Relaxed structures from a DFT study of a Si dangling bond (backed by three Si) near the interface of Al2O3 on Si(001)

They can include metastable forms and reference structures, such as a clean host or a free molecule. Learned potentials proposed many of the starting structures, and made any amorphous part.

A periodic cell (Al108H8O186Si208), relaxed in HSE06:
510
Lattice="10.8885 10.8885 0 -10.8885 10.8885 0 0.0498 0.3116 31.9149" pbc="T T T"
O 1.421 4.228 0.086
O -6.871 7.091 0.129
O 4.017 7.091 0.129
O 1.421 15.116 0.086
Si 0.218 5.29 0.544
Si -5.795 5.923 0.538
Si 5.094 5.923 0.538
Si -4.89 10.425 0.507
Si 5.999 10.425 0.507
Si 0.218 16.179 0.544
Si -2.52 2.585 0.552
Si -2.52 13.473 0.552
Si -0.198 0.46 0.684
Si 2.54 3.181 0.725
Si -7.867 8.247 0.729
Si 3.022 8.247 0.729
Si -3.161 8.77 0.665
Si 7.727 8.77 0.665
Si -0.198 11.348 0.684
Si 2.54 14.07 0.725
Si 1.367 6.957 1.819
Si -4.02 12.227 1.841
Si 6.869 12.227 1.841
Si 1.367 17.846 1.819
Si -1.341 4.17 1.891
Si -4.101 6.979 1.85
Si 6.787 6.979 1.85
Si -1.401 9.713 1.892
Si 9.488 9.713 1.892
Si -1.341 15.059 1.891
Si 1.413 1.551 1.989
Si 4.096 4.342 1.986
Si -6.59 9.672 2.005
Si 4.298 9.672 2.005
Si 1.414 12.439 1.989
Si 4.096 15.23 1.986
Si -2.7 5.598 3.177
Si 0.026 8.322 3.183
Si -8.053 11.041 3.247
Si 2.836 11.041 3.247
Si -5.376 13.728 3.156
Si 5.512 13.728 3.156
Si -2.7 16.487 3.177
Si 0.026 19.21 3.183
Si -0.009 2.863 3.34
Si 2.7 5.66 3.319
Si -0.009 13.752 3.34
Si 2.7 16.549 3.319
Si -5.358 8.271 3.384
Si 5.531 8.271 3.384
Si -2.688 11.034 3.358
Si 8.201 11.034 3.358
Si -4.042 4.218 4.551
Si -1.339 6.964 4.567
Si -9.475 9.674 4.561
Si 1.413 9.674 4.561
Si -6.737 12.43 4.602
Si 4.151 12.43 4.602
Si -4.042 15.107 4.551
Si -1.339 17.853 4.567
Si -1.333 1.507 4.698
Si 1.374 4.252 4.652
Si -6.792 6.961 4.682
Si 4.096 6.961 4.682
Si -4.014 9.647 4.71
Si 6.875 9.647 4.71
Si -1.333 12.395 4.698
Si 1.374 15.14 4.652
Si 0.068 0.129 5.972
Si -2.704 2.899 5.992
Si 2.766 2.879 5.971
Si -5.402 5.564 5.956
Si 0.015 5.622 5.979
Si 5.486 5.564 5.956
Si -8.146 8.341 5.992
Si -2.648 8.289 6.019
Si 2.742 8.341 5.992
Si 8.241 8.289 6.019
Si 0.068 11.018 5.972
Si -5.404 11.053 5.994
Si 5.485 11.053 5.994
Si -2.704 13.787 5.992
Si 2.767 13.767 5.971
Si 0.015 16.51 5.979
Si 1.412 1.503 7.334
Si 4.129 4.23 7.328
Si -1.333 4.253 7.344
Si -4.044 6.926 7.337
Si 6.844 6.926 7.337
Si 1.392 6.97 7.346
Si -6.778 9.691 7.347
Si -1.283 9.671 7.345
Si 4.11 9.691 7.347
Si 9.605 9.671 7.345
Si 1.412 12.391 7.334
Si -1.333 15.141 7.344
Si 4.129 15.118 7.328
Si 1.393 17.859 7.346
Si -4.045 12.413 7.359
Si 6.844 12.413 7.359
Si 0.033 2.867 8.687
Si -2.682 5.597 8.719
Si 2.776 5.596 8.684
Si -5.405 8.311 8.687
Si 0.054 8.331 8.718
Si 5.484 8.311 8.687
Si -8.134 11.035 8.714
Si -2.653 11.039 8.692
Si 2.754 11.035 8.714
Si 8.235 11.039 8.692
Si -5.414 13.777 8.704
Si 0.034 13.756 8.687
Si 5.474 13.777 8.704
Si -2.682 16.485 8.719
Si 2.776 16.484 8.684
Si 0.054 19.219 8.718
Si 1.405 4.233 10.029
Si -4.018 9.67 10.036
Si 6.87 9.67 10.036
Si -6.768 12.403 10.04
Si 4.121 12.403 10.04
Si 1.405 15.122 10.029
Si -1.315 1.51 10.085
Si -4.041 4.233 10.066
Si -6.752 6.945 10.064
Si 4.137 6.945 10.064
Si -1.322 6.986 10.054
Si -9.492 9.681 10.095
Si 1.397 9.681 10.095
Si -1.315 12.399 10.085
Si -4.041 15.121 10.066
Si -1.322 17.874 10.054
Si -2.709 2.863 11.437
Si 2.746 2.853 11.39
Si -5.352 5.616 11.44
Si 0.048 5.617 11.368
Si -8.123 8.298 11.42
Si -2.675 8.325 11.442
Si 2.765 8.298 11.42
Si 8.213 8.325 11.442
Si -5.363 11.068 11.363
Si 5.525 11.068 11.363
Si 2.746 13.741 11.39
Si -2.709 13.751 11.437
Si -5.352 16.504 11.44
Si 0.048 16.505 11.368
Si 0.032 0.145 11.476
Si 0.032 11.033 11.476
Si -1.345 4.294 12.701
Si -6.7 9.689 12.669
Si 4.188 9.689 12.669
Si -6.725 15.071 12.691
Si 4.163 15.071 12.691
Si -1.345 15.183 12.701
Si 1.406 1.522 12.812
Si 1.385 6.937 12.779
Si -1.364 9.688 12.849
Si 9.524 9.688 12.849
Si -4.056 12.378 12.831
Si 1.406 12.411 12.812
Si 6.833 12.378 12.831
Si 1.385 17.826 12.779
Si -3.984 6.967 12.852
Si -3.984 17.855 12.852
Si 2.825 5.523 14.008
Si 2.826 16.411 14.008
Si -0.047 2.946 14.056
Si -5.359 8.424 14.102
Si 5.529 8.424 14.102
Si -8.024 10.994 14.058
Si 2.864 10.994 14.058
Si -0.047 13.834 14.056
Si -2.605 5.573 14.222
Si -0.007 8.28 14.162
Si -5.435 13.759 14.165
Si 5.454 13.759 14.165
Si -2.605 16.462 14.222
Si -0.007 19.168 14.162
Si -2.736 11.042 14.271
Si 8.152 11.042 14.271
Si -6.731 6.969 15.26
Si 4.157 6.968 15.26
Si 1.444 4.192 15.358
Si -9.44 9.67 15.357
Si 1.448 9.67 15.357
Si 1.444 15.081 15.358
Si -1.389 1.659 15.516
Si -1.389 12.547 15.516
Si -4.046 15.088 15.526
Si 6.842 15.088 15.526
Si -6.784 12.369 15.551
Si 4.104 12.369 15.551
Si -1.285 6.944 15.677
Si -4.116 9.69 15.708
Si 6.772 9.69 15.708
Si -1.285 17.833 15.677
Si 0.469 0.604 16.394
Si 0.469 11.493 16.394
Si -5.185 5.906 16.64
Si 5.704 5.906 16.64
Si 2.678 8.133 16.614
Si -8.73 13.176 16.559
Si 2.158 13.176 16.559
Si 2.678 19.022 16.614
Si 0.522 5.806 16.756
Si 0.522 16.694 16.756
Si -2.909 8.108 17.02
Si -2.93 13.618 17.041
Si 7.959 13.618 17.041
Si -2.909 18.997 17.02
O 1.573 7.019 17.145
Si -5.287 11.327 17.085
Si 5.601 11.327 17.085
O 1.573 17.907 17.145
O -4.033 6.918 17.276
O -4.033 17.807 17.276
O -3.917 12.275 17.503
O 6.971 12.275 17.503
H 0.159 0.313 17.823
H 4.93 5.348 17.765
O -7.3 8.713 17.8
O 3.589 8.713 17.8
H 0.159 11.201 17.823
H 4.93 16.237 17.765
O 2.178 2.359 18.221
O 0.44 5.046 18.206
O 2.178 13.247 18.221
O 0.44 15.934 18.206
O -2.367 8.759 18.388
O 8.522 8.759 18.388
O -2.602 3.347 18.47
O -2.602 14.236 18.47
O -5.686 11.27 18.72
O 5.202 11.27 18.72
Al 1.064 3.627 19.247
Al 1.064 14.516 19.247
O -9.402 10.035 19.289
O 1.487 10.035 19.289
Al -9.277 11.743 19.281
Al 1.611 11.743 19.281
Al -3.86 11.779 19.403
Al 7.029 11.779 19.403
Al -7.159 8.265 19.456
Al 3.729 8.265 19.456
O 2.5 4.667 19.606
O -5.462 7.606 19.62
O 5.427 7.606 19.62
O -2.103 11.496 19.603
O 8.785 11.496 19.603
O 2.5 15.556 19.606
O 0.346 2.052 19.683
O 0.346 12.94 19.683
Al 1.159 6.045 19.755
O -5.479 15.589 19.83
O 5.409 15.589 19.83
Al 1.16 16.933 19.755
O -2.971 5.609 19.863
Al -2.242 9.633 19.929
Al 8.647 9.633 19.929
O -2.971 16.498 19.863
O 2.244 7.475 20
O 2.244 18.363 20
Al -3.25 3.773 20.143
Al -4.631 6.149 20.053
O -0.198 7.201 20.097
Al -3.25 14.661 20.143
Al -4.631 17.037 20.053
O -0.198 18.09 20.097
O -3.978 10.165 20.305
O 6.91 10.165 20.305
O -4.305 13.184 20.31
O 6.584 13.184 20.31
Al 0.854 8.78 20.356
Al -6.441 11.104 20.403
Al 4.448 11.104 20.403
Al 0.854 19.668 20.356
O -7.986 11.946 20.493
O 2.903 11.946 20.493
Al -1.054 1.597 20.627
Al 3.904 4.424 20.586
O 0.277 4.673 20.574
Al -1.054 12.486 20.627
Al 3.904 15.312 20.586
O 0.277 15.561 20.574
Al -1.768 6.629 20.703
O -6.6 9.41 20.685
O 4.288 9.41 20.685
Al -1.768 17.517 20.703
O -0.723 9.62 20.81
O -0.723 20.508 20.81
Al -4.864 8.723 20.964
Al 6.025 8.723 20.964
O -2.812 8.104 21.082
O -2.812 18.993 21.082
O -1.818 3.127 21.157
O -1.818 14.015 21.157
O -6.749 13.918 21.635
O 4.139 13.918 21.635
O -4.77 6.601 21.799
O 6.119 6.6 21.799
O -5.654 11.619 21.914
O 5.235 11.619 21.914
O -0.272 0.923 22.04
O 3.415 5.49 22.016
O -0.272 11.812 22.04
O 3.415 16.379 22.016
Al -0.448 4.436 22.143
O 1.375 9.198 22.114
Al -8.069 12.786 22.054
Al 2.819 12.786 22.054
Al -5.03 13.384 22.062
Al 5.858 13.384 22.062
O -3.952 14.938 22.054
O 6.936 14.938 22.054
Al -0.448 15.324 22.143
O 1.375 20.086 22.114
O -1.799 5.688 22.23
O -1.799 16.576 22.23
O 1.539 3.108 22.383
O 1.539 13.996 22.383
Al -0.245 10.028 22.518
Al -0.244 20.917 22.518
O -4.671 9.135 22.73
O 6.218 9.135 22.73
Al 4.663 6.46 22.76
Al 4.663 17.349 22.76
Al -2.68 8.439 22.885
Al 8.208 8.439 22.885
Al -4.219 10.928 22.905
Al 6.669 10.928 22.905
O -3.52 12.554 22.906
O 7.369 12.554 22.906
Al -2.557 3.115 22.963
Al 2.179 4.637 22.982
Al -2.557 14.004 22.963
Al 2.179 15.525 22.982
Al -3.66 5.57 23.098
O 0.725 5.598 23.054
Al -3.66 16.458 23.098
O 0.725 16.486 23.054
O -0.892 8.297 23.183
O -0.892 19.186 23.183
O -6.901 7.961 23.257
O 3.988 7.961 23.257
O -2.539 10.21 23.252
O 8.35 10.21 23.252
O -8.712 11.766 23.32
O 2.176 11.766 23.32
O -0.811 3.163 23.432
Al -8.459 8.758 23.407
Al 2.43 8.758 23.407
O -0.811 14.051 23.432
Al 0.436 1.802 23.5
Al 0.436 12.69 23.5
Al 0.021 6.985 23.945
Al 0.021 17.874 23.945
O -3.23 7.145 23.957
O -5.59 13.616 23.97
O 5.298 13.616 23.97
O -5.395 16.451 23.993
O 5.493 16.451 23.993
O -3.23 18.034 23.957
O -0.139 10.815 24.242
O -0.139 21.703 24.242
O -2.92 4.347 24.303
Al -5.905 9.173 24.273
Al 4.983 9.173 24.273
O -2.92 15.235 24.303
O 2.993 4.141 24.445
O 2.993 15.029 24.445
O -5.157 10.822 24.49
O 5.731 10.822 24.49
O 1.472 7.83 24.573
O 1.472 18.719 24.573
O -7.687 9.746 24.719
O 3.202 9.746 24.719
Al -6.13 15.087 24.709
Al 4.759 15.087 24.709
Al -1.752 10.473 24.835
Al 9.137 10.473 24.835
Al -8.74 11.323 25.076
Al 2.149 11.323 25.076
Al -5.803 12.306 25.087
Al 5.085 12.306 25.087
O 1.054 2.049 25.284
O 1.054 12.938 25.284
O -0.616 6.145 25.357
O -0.616 17.033 25.357
Al -2.005 5.061 25.589
Al -3.485 7.677 25.645
Al 7.403 7.677 25.645
O -5.174 8.289 25.643
O 5.715 8.289 25.643
Al -2.005 15.949 25.589
O -2.328 9.037 25.696
O 8.561 9.037 25.696
O -7.435 12.45 25.676
O 3.454 12.45 25.676
Al 2.339 3.135 25.847
Al 2.339 14.024 25.847
Al 2.01 8.436 26.193
O -2.343 11.476 26.188
O 8.545 11.476 26.188
Al 2.01 19.324 26.193
O -3.152 6.098 26.439
O -9.44 10.219 26.438
O 1.448 10.219 26.438
O -3.152 16.986 26.439
O -6.376 15.226 26.485
O 4.513 15.226 26.485
O 1.862 4.881 26.609
O -5.01 12.89 26.568
O 5.879 12.89 26.568
O 1.861 15.769 26.609
O -1.011 4.22 26.81
O 3.479 7.431 26.754
O -1.011 15.109 26.81
O 3.479 18.319 26.754
Al 0.286 5.744 26.921
Al 0.286 16.633 26.921
Al 3.42 5.699 27.063
Al 3.42 16.587 27.063
O 0.809 7.518 27.179
Al -3.53 12.249 27.187
Al 7.359 12.249 27.187
O 0.809 18.406 27.179
Al -5.688 8.11 27.418
Al 5.201 8.11 27.418
Al -2.654 9.754 27.353
Al 8.235 9.754 27.353
O -3.632 8.285 27.666
O 7.257 8.285 27.666
Al -10.466 10.859 27.748
Al 0.422 10.859 27.748
O -8.116 13.757 27.715
Al -6.143 13.75 27.687
O 2.773 13.757 27.715
Al 4.746 13.75 27.687
O -0.943 9.725 27.942
O -0.943 20.614 27.942
Al -1.21 2.979 27.995
Al -1.21 13.868 27.995
Al -3.261 6.587 28.164
O -3.825 10.88 28.227
O 7.063 10.88 28.227
O -2.919 13.532 28.175
O 7.969 13.532 28.175
Al -3.261 17.476 28.164
O -0.262 1.522 28.329
O -5.222 6.539 28.259
O 5.666 6.539 28.259
O -0.262 12.411 28.329
O -6.187 9.42 28.385
O 4.702 9.421 28.385
O -1.446 6.893 28.535
Al -0.241 8.137 28.473
O -1.446 17.782 28.535
Al -0.241 19.026 28.473
O 0.514 5.234 28.683
O 0.514 16.122 28.683
Al 1.915 4.2 28.79
O 3.337 5.27 28.835
O -6.441 12.24 28.792
O 4.448 12.24 28.792
Al 1.915 15.089 28.79
O 3.337 16.158 28.835
O -9.081 10.952 28.94
O 1.808 10.952 28.94
Al -8.169 12.436 28.951
Al 2.719 12.436 28.951
O -5.268 14.666 28.96
O 5.621 14.666 28.96
Al -5.422 10.746 29.133
Al 5.466 10.746 29.133
O -2.916 5.226 29.287
O -2.916 16.114 29.287
Al 5.016 5.399 29.418
Al 5.016 16.287 29.418
Al -3.584 14.526 29.533
Al 7.304 14.526 29.533
Al -1.067 5.413 29.621
Al -1.067 16.302 29.621
O -0.983 3.513 29.679
O -0.983 14.402 29.679
O 1.656 2.719 29.855
O 0.561 8.613 29.87
O 1.656 13.607 29.855
O 0.561 19.501 29.87
Al -0.016 2.09 30.17
Al -0.016 12.979 30.17
Al -9.485 9.957 30.382
Al 1.403 9.957 30.382
O -5.178 10.903 30.852
O 5.711 10.903 30.852
O -10.479 11.346 31.04
O 0.41 11.346 31.04
O -5.372 16.458 31.038
O 5.516 16.458 31.038
O -0.598 6.005 31.177
H -2.687 8.702 31.201
H 8.202 8.702 31.201
O -3.347 14.06 31.159
O 7.541 14.06 31.159
O -0.598 16.893 31.177
O -8.288 9.61 31.521
O 2.601 9.61 31.521
H -7.509 13.742 31.554
H 3.379 13.742 31.554
O -1.098 2.002 31.891
O -1.098 12.891 31.891
